Relaxed surfaces of YBiP2O8 (I-4m2)

Miller indices refer to the conventional cell with roughly a = 7.1 Å, c = 6.1 Å. A slab's termination, or an adsorbate's site, needn't be the most stable one. Unless it was free, the lattice is the bulk crystal's, which may come from another functional.

A (100) slab (3 Bi, 24 O, 6 P and 3 Y atoms), relaxed in r2SCAN:
36
Lattice="6.1102 0 0 0 7.0154 0 0 0 24.7748" pbc="T T F"
O 0.648 0 7.696
O 1.014 3.508 7.701
O 5.059 2.332 8.772
P 6.085 3.508 8.798
O 5.059 4.684 8.772
P 1.583 0 8.893
Bi 4.777 0 8.867
O 2.502 1.234 8.956
Y 2.938 3.508 8.983
O 2.502 5.782 8.956
O 0.566 0 10.126
O 0.851 3.508 10.094
O 4.089 0 11.193
O 3.619 3.508 11.16
Y 0.025 0 12.387
P 3.101 0 12.387
O 2.113 1.189 12.387
O 5.495 2.279 12.387
Bi 1.457 3.508 12.387
P 4.554 3.508 12.387
O 5.495 4.736 12.387
O 2.113 5.826 12.387
O 4.089 0 13.581
O 3.619 3.508 13.615
O 0.566 0 14.648
O 0.851 3.508 14.681
O 2.502 1.234 15.819
Y 2.938 3.508 15.792
O 2.502 5.782 15.819
P 1.583 0 15.882
Bi 4.777 0 15.908
O 5.059 2.332 16.003
P 6.085 3.508 15.977
O 5.059 4.684 16.003
O 0.648 0 17.078
O 1.014 3.508 17.074

A (310) slab (5 Bi, 40 O, 10 P and 5 Y atoms), relaxed in r2SCAN with the first 24 atoms held:
60
Lattice="6.1102 0 0 -3.0551 11.0924 0 0 0 27.5783" pbc="T T F"
O 2.465 4.494 11.717
P 1.528 3.328 12.106
Bi 4.583 3.328 12.106
O 0.981 7.032 12.126
O -2.074 10.716 12.087
O 2.465 2.161 12.495
O 5.129 1.129 12.839
P 0 0 13.215
Y 3.055 0 13.215
O 3.645 7.376 13.158
O 0.59 3.717 13.273
O 2.074 9.964 13.592
O -0.59 8.931 13.936
O 0.981 0.376 14.344
O 4.036 4.061 14.305
P -1.528 7.765 14.325
Bi 1.528 7.765 14.325
O -0.59 6.598 14.714
O 2.074 5.565 15.058
O 3.645 0.72 15.377
Y 0 4.437 15.434
P 3.055 4.437 15.434
O 3.645 8.154 15.491
O 2.074 3.308 15.81
O 4.24 1.945 7.662
O 2.035 3.225 8.28
P 3.143 2.252 8.683
O 0.738 9.577 8.758
Y 0.073 2.137 8.909
O 2.229 1.023 9.107
O 5.637 0.061 9.555
O 4.056 2.716 9.889
O 1.051 6.26 9.862
Bi -1.216 9.965 9.854
P 1.668 9.959 9.898
O 2.587 8.81 10.329
O -0.964 7.754 10.555
O 0.592 2.924 10.945
P 0.045 6.624 10.93
Y 3.005 6.684 11.058
O 0.65 10.346 11.069
O -0.996 5.518 11.282
O -0.539 2.276 16.131
O 0.795 8.481 16.514
Bi 1.729 1.104 16.579
P 4.644 1.123 16.552
O 4.048 4.841 16.555
O 2.494 11.021 16.899
O -1.1 10.013 17.4
O 0.468 5.205 17.529
Y 2.867 8.862 17.567
O 3.698 1.505 17.68
P -0.088 8.875 17.738
O -1.156 7.777 18.112
O 2.439 6.728 18.303
P 1.46 5.547 18.738
Bi 4.529 5.599 18.669
O 0.933 9.211 18.796
O 2.407 4.404 19.031
O 0.501 5.952 19.838
